Relaxed crystal structures

NpPt4Ag (F-43m), relaxed in r2SCAN+rVV10:
{"group": "F-43m", "cell": {"a": 7.509}, "sites": [["Np", "4a", 0, 0, 0], ["Pt", "16e", 0.6244, 0.6244, 0.6244], ["Ag", "4c", 0.25, 0.25, 0.25]]}

TiFeSb (F-43m), relaxed in r2SCAN+rVV10:
{"group": "F-43m", "cell": {"a": 5.973}, "sites": [["Ti", "4a", 0, 0, 0], ["Fe", "4c", 0.25, 0.25, 0.25], ["Sb", "4b", 0.5, 0.5, 0.5]]}

TiFeSb (F-43m), relaxed in vdW-DF-cx:
{"group": "F-43m", "cell": {"a": 5.888}, "sites": [["Ti", "4a", 0, 0, 0], ["Fe", "4c", 0.25, 0.25, 0.25], ["Sb", "4b", 0.5, 0.5, 0.5]]}

HfTaFe4 (P-3m1), relaxed in r2SCAN+rVV10:
{"group": "P-3m1", "cell": {"a": 4.897, "c": 8.002}, "sites": [["Hf", "2d", "1/3", "2/3", 0.0648], ["Ta", "2d", "1/3", "2/3", 0.4451], ["Fe", "1a", 0, 0, 0], ["Fe", "1b", 0, 0, 0.5], ["Fe", "6i", 0.1682, 0.8318, 0.7461]]}

GdPt2Si2 (P4/nmm), relaxed in r2SCAN+rVV10:
{"group": "P4/nmm", "origin": 2, "cell": {"a": 4.183, "c": 9.814}, "sites": [["Gd", "2c", 0.25, 0.25, 0.2542], ["Pt", "2a", 0.75, 0.25, 0], ["Pt", "2c", 0.25, 0.25, 0.6234], ["Si", "2b", 0.75, 0.25, 0.5], ["Si", "2c", 0.25, 0.25, 0.8668]]}

Ba3IrN3 (P63/m), relaxed in r2SCAN+rVV10:
{"group": "P6_3/m", "cell": {"a": 8.076, "c": 5.556}, "sites": [["Ba", "6h", 0.3635, 0.1019, 0.25], ["Ir", "2c", "1/3", "2/3", 0.25], ["N", "6h", 0.1119, 0.6843, 0.25]]}

GdIr2Si2 (P4/nmm), relaxed in r2SCAN+rVV10:
{"group": "P4/nmm", "origin": 2, "cell": {"a": 4.114, "c": 9.805}, "sites": [["Gd", "2c", 0.25, 0.25, 0.2544], ["Ir", "2a", 0.75, 0.25, 0], ["Ir", "2c", 0.25, 0.25, 0.6284], ["Si", "2b", 0.75, 0.25, 0.5], ["Si", "2c", 0.25, 0.25, 0.8699]]}

YPt4Ag (F-43m), relaxed in r2SCAN+rVV10:
{"group": "F-43m", "cell": {"a": 7.493}, "sites": [["Y", "4a", 0, 0, 0], ["Pt", "16e", 0.6244, 0.6244, 0.6244], ["Ag", "4c", 0.25, 0.25, 0.25]]}
